Relaxed structures: Fm-3m PtIn2(111) on Cmcm TiSi2(021)

8 cells of PtIn2(111) on 5 of TiSi2(021), with [3-2-1] along [51-2]; the film is strained by −2.4% and −2.5% in the plane and +3.3% along its normal. The learned potential PET-MAD placed the film on the substrate, for up to three pairs of terminations. DFT then relaxed up to 6 Å on each side of the interface, with the rest of the substrate held and the rest of the film rigid, and the same atoms of each slab alone.

The interface (64 In, 32 Pt, 80 Si and 40 Ti atoms), relaxed in r2SCAN+rVV10:
216
Lattice="-8.806 -7.6333 0 8.806 -7.6333 0 0 0 40.32" pbc="T T F"
Si -0.002 -12.614 6.892
Si -5.285 -4.981 6.892
Si -1.763 -4.981 6.892
Si 1.759 -4.981 6.892
Si 5.282 -4.981 6.892
Si -7.045 -9.113 7.25
Si -3.522 -9.113 7.25
Si 0 -9.113 7.25
Si 3.522 -9.113 7.25
Si 7.045 -9.113 7.25
Ti -7.046 -6.593 7.944
Ti -3.524 -6.593 7.944
Ti -0.001 -6.593 7.944
Ti 3.521 -6.593 7.944
Ti 7.044 -6.593 7.944
Ti -1.762 -10.986 8.169
Ti 1.76 -10.986 8.169
Ti -3.524 -3.353 8.169
Ti -0.001 -3.353 8.169
Ti 3.521 -3.353 8.169
Si -5.283 -8.399 8.769
Si -1.76 -8.399 8.769
Si 1.762 -8.399 8.769
Si 5.284 -8.399 8.769
Si 0.001 -0.765 8.769
Si -0.001 -12.823 9.199
Si -5.285 -5.19 9.199
Si -1.762 -5.19 9.199
Si 1.76 -5.19 9.199
Si 5.283 -5.19 9.199
Si -3.525 -10.589 9.996
Si -0.002 -10.589 9.996
Si 3.52 -10.589 9.996
Si -1.763 -2.956 9.996
Si 1.759 -2.956 9.996
Si -7.043 -7.524 10.397
Si -3.52 -7.524 10.397
Si 0.002 -7.524 10.397
Si 3.524 -7.524 10.397
Si 7.047 -7.524 10.397
Ti -1.762 -12.6 11.068
Ti 1.76 -12.6 11.068
Ti -3.523 -4.967 11.068
Ti -0.001 -4.967 11.068
Ti 3.521 -4.967 11.068
Ti -5.284 -9.293 11.334
Ti -1.762 -9.293 11.334
Ti 1.761 -9.293 11.334
Ti 5.283 -9.293 11.334
Ti 0 -1.66 11.334
Si 0 -14.364 11.953
Si -5.284 -6.731 11.953
Si -1.761 -6.731 11.953
Si 1.761 -6.731 11.953
Si 5.284 -6.731 11.953
Si -3.522 -11.241 12.319
Si 0 -11.241 12.319
Si 3.522 -11.241 12.319
Si -1.761 -3.608 12.319
Si 1.761 -3.608 12.319
Si -7.045 -9.016 13.159
Si -3.522 -9.016 13.159
Si 0 -9.016 13.159
Si 3.522 -9.016 13.159
Si 7.045 -9.016 13.159
Si -1.766 -13.518 13.535
Si 1.766 -13.518 13.535
Si -3.506 -5.894 13.556
Si 0 -5.901 13.569
Si 3.506 -5.894 13.556
Ti -1.767 -10.923 14.156
Ti 1.767 -10.923 14.156
Ti -3.504 -3.308 14.172
Ti 0 -3.328 14.196
Ti 3.504 -3.308 14.172
Ti 0 -0.033 14.427
Ti -5.288 -7.664 14.454
Ti -1.762 -7.673 14.473
Ti 1.762 -7.673 14.473
Ti 5.289 -7.664 14.454
Si 0 -12.683 15.045
Si -5.28 -5.057 15.063
Si 5.28 -5.056 15.063
Si -1.748 -5.095 15.155
Si 1.749 -5.095 15.154
Si -3.551 -9.612 15.486
Si 0 -9.582 15.482
Si 3.551 -9.612 15.486
Si -1.732 -1.989 15.5
Si 1.733 -1.99 15.5
Si -7.078 -7.413 16.285
Si 7.078 -7.413 16.285
Si -3.542 -7.413 16.357
Si 0 -7.393 16.406
Si 3.542 -7.414 16.357
Si -1.771 -11.82 16.701
Si 1.772 -11.82 16.701
Si -3.497 -4.218 16.744
Si 3.498 -4.218 16.743
Si 0.001 -4.211 16.902
Ti -5.339 -9.238 17.327
Ti -1.8 -9.242 17.308
Ti 1.8 -9.242 17.308
Ti 5.339 -9.237 17.328
Ti 0.001 -13.59 17.434
Ti -5.313 -5.995 17.424
Ti 5.314 -5.995 17.424
Ti 0 -1.587 17.368
Ti -1.795 -6.049 17.584
Ti 1.796 -6.049 17.584
Si 0.001 -11.018 18.129
Si -3.533 -11.075 18.184
Si 3.534 -11.075 18.185
Si -1.833 -3.546 18.393
Si 1.835 -3.546 18.392
Si -7.066 -7.446 18.601
Si 7.067 -7.444 18.601
Si -3.688 -7.697 18.739
Si 3.69 -7.695 18.739
Si 0.001 -7.977 18.789
In 0.002 -5.609 19.99
In -4.449 -5.382 20.133
In 4.456 -5.381 20.134
In 0.002 -12.714 20.242
In -2.116 -9.505 20.213
In 2.12 -9.504 20.213
In -6.47 -9.314 20.292
In 6.475 -9.314 20.292
Pt 0.002 -0.148 20.308
Pt -2.091 -4.247 20.828
Pt 2.096 -4.247 20.827
Pt -4.281 -8.017 21.117
Pt 4.285 -8.016 21.116
Pt 0.002 -8.095 21.232
Pt -2.269 -11.86 21.459
Pt 2.276 -11.861 21.457
In 0.003 -2.814 21.965
In -6.674 -6.818 22.1
In 6.679 -6.818 22.1
In -2.155 -6.686 22.125
In 2.16 -6.686 22.125
In -4.503 -10.592 22.172
In 4.508 -10.592 22.172
In 0.003 -10.583 22.322
In -2.15 -4.218 23.828
In 2.156 -4.218 23.829
In -4.393 -8.024 23.901
In 4.399 -8.024 23.901
In 0.003 -0.423 23.883
In 0.003 -8.01 23.975
In -2.222 -11.877 24.111
In 2.228 -11.877 24.109
Pt -4.444 -10.58 24.939
Pt 4.45 -10.58 24.939
Pt -6.626 -6.81 24.931
Pt 6.632 -6.811 24.931
Pt -2.218 -6.742 24.938
Pt 2.224 -6.742 24.937
Pt 0.003 -2.947 24.872
Pt 0.003 -10.573 25.008
In 0.003 -13.134 25.949
In -6.602 -9.318 25.949
In -2.199 -9.318 25.949
In 2.204 -9.318 25.949
In 6.607 -9.318 25.949
In -4.4 -5.501 25.949
In 0.003 -5.501 25.949
In 4.406 -5.501 25.949
In -4.4 -10.592 27.754
In 0.003 -10.592 27.754
In 4.406 -10.592 27.754
In -6.601 -6.775 27.754
In -2.199 -6.775 27.754
In 2.204 -6.775 27.754
In 6.607 -6.775 27.754
In 0.003 -2.958 27.754
Pt 0.003 -13.135 28.758
Pt -6.602 -9.319 28.758
Pt -2.199 -9.319 28.758
Pt 2.204 -9.319 28.758
Pt 6.607 -9.319 28.758
Pt -4.4 -5.502 28.758
Pt 0.003 -5.502 28.758
Pt 4.406 -5.502 28.758
In -2.196 -11.864 29.754
In 2.207 -11.864 29.754
In -4.397 -8.047 29.754
In 0.006 -8.047 29.754
In 4.409 -8.047 29.754
In -2.196 -4.23 29.754
In 2.207 -4.23 29.754
In 0.005 -0.413 29.754
In 0.007 -13.136 31.54
In -6.597 -9.319 31.54
In -2.194 -9.319 31.54
In 2.209 -9.319 31.54
In 6.612 -9.319 31.54
In -4.396 -5.503 31.54
In 0.007 -5.503 31.54
In 4.41 -5.503 31.54
Pt -2.195 -11.862 32.566
Pt 2.208 -11.862 32.566
Pt -4.396 -8.045 32.566
Pt 0.007 -8.045 32.566
Pt 4.41 -8.045 32.566
Pt -2.195 -4.228 32.566
Pt 2.208 -4.228 32.566
Pt 0.007 -0.412 32.566
In -4.396 -10.589 33.495
In 0.007 -10.589 33.495
In 4.41 -10.589 33.495
In -6.597 -6.773 33.495
In -2.194 -6.773 33.495
In 2.209 -6.773 33.495
In 6.612 -6.773 33.495
In 0.007 -2.956 33.495

The strained slab of Fm-3m PtIn2(111) alone (64 In and 32 Pt atoms), relaxed in r2SCAN+rVV10:
96
Lattice="-8.806 -7.6333 0 8.806 -7.6333 0 0 0 26.88" pbc="T T F"
In 0.003 -13.125 6.764
In -6.601 -9.309 6.764
In -2.198 -9.309 6.764
In 2.205 -9.309 6.764
In 6.608 -9.309 6.764
In -4.4 -5.492 6.764
In 0.003 -5.492 6.764
In 4.406 -5.492 6.764
Pt -2.198 -11.856 7.759
Pt 2.205 -11.856 7.759
Pt -4.4 -8.04 7.759
Pt 0.003 -8.039 7.759
Pt 4.406 -8.04 7.759
Pt -2.198 -4.223 7.759
Pt 2.205 -4.223 7.759
Pt 0.003 -0.406 7.759
In -4.4 -10.588 8.738
In 0.003 -10.588 8.738
In 4.406 -10.588 8.738
In -6.601 -6.772 8.738
In -2.198 -6.772 8.738
In 2.205 -6.772 8.738
In 6.608 -6.772 8.738
In 0.003 -2.955 8.738
In -2.198 -11.855 10.514
In 2.205 -11.855 10.514
In -4.4 -8.038 10.514
In 0.003 -8.038 10.514
In 4.406 -8.038 10.514
In -2.198 -4.222 10.514
In 2.205 -4.222 10.514
In 0.003 -0.405 10.514
Pt -4.4 -10.583 11.547
Pt 0.003 -10.583 11.547
Pt 4.406 -10.583 11.547
Pt -6.601 -6.766 11.547
Pt -2.198 -6.766 11.547
Pt 2.205 -6.766 11.547
Pt 6.608 -6.766 11.547
Pt 0.003 -2.949 11.547
In 0.003 -13.13 12.532
In -6.601 -9.314 12.532
In -2.198 -9.314 12.532
In 2.205 -9.314 12.532
In 6.608 -9.314 12.532
In -4.4 -5.497 12.532
In 0.003 -5.497 12.532
In 4.406 -5.497 12.532
In -4.4 -10.587 14.337
In 0.003 -10.587 14.337
In 4.406 -10.587 14.337
In -6.601 -6.771 14.337
In -2.198 -6.771 14.337
In 2.205 -6.771 14.337
In 6.608 -6.771 14.337
In 0.003 -2.954 14.337
Pt 0.003 -13.131 15.34
Pt -6.601 -9.314 15.34
Pt -2.198 -9.314 15.34
Pt 2.205 -9.315 15.34
Pt 6.608 -9.315 15.34
Pt -4.4 -5.498 15.34
Pt 0.003 -5.498 15.34
Pt 4.406 -5.498 15.34
In -2.196 -11.859 16.337
In 2.207 -11.859 16.337
In -4.397 -8.043 16.337
In 0.006 -8.043 16.337
In 4.409 -8.043 16.337
In -2.196 -4.226 16.337
In 2.207 -4.226 16.337
In 0.006 -0.409 16.337
In 0.007 -13.132 18.123
In -6.597 -9.315 18.123
In -2.194 -9.315 18.123
In 2.209 -9.315 18.123
In 6.612 -9.315 18.123
In -4.396 -5.498 18.123
In 0.008 -5.498 18.123
In 4.41 -5.498 18.123
Pt -2.194 -11.857 19.149
Pt 2.209 -11.857 19.149
Pt -4.396 -8.041 19.149
Pt 0.007 -8.041 19.149
Pt 4.41 -8.041 19.149
Pt -2.195 -4.224 19.149
Pt 2.208 -4.224 19.149
Pt 0.007 -0.407 19.149
In -4.396 -10.585 20.077
In 0.007 -10.585 20.077
In 4.411 -10.585 20.077
In -6.597 -6.769 20.077
In -2.194 -6.769 20.077
In 2.209 -6.769 20.077
In 6.612 -6.769 20.077
In 0.007 -2.952 20.077
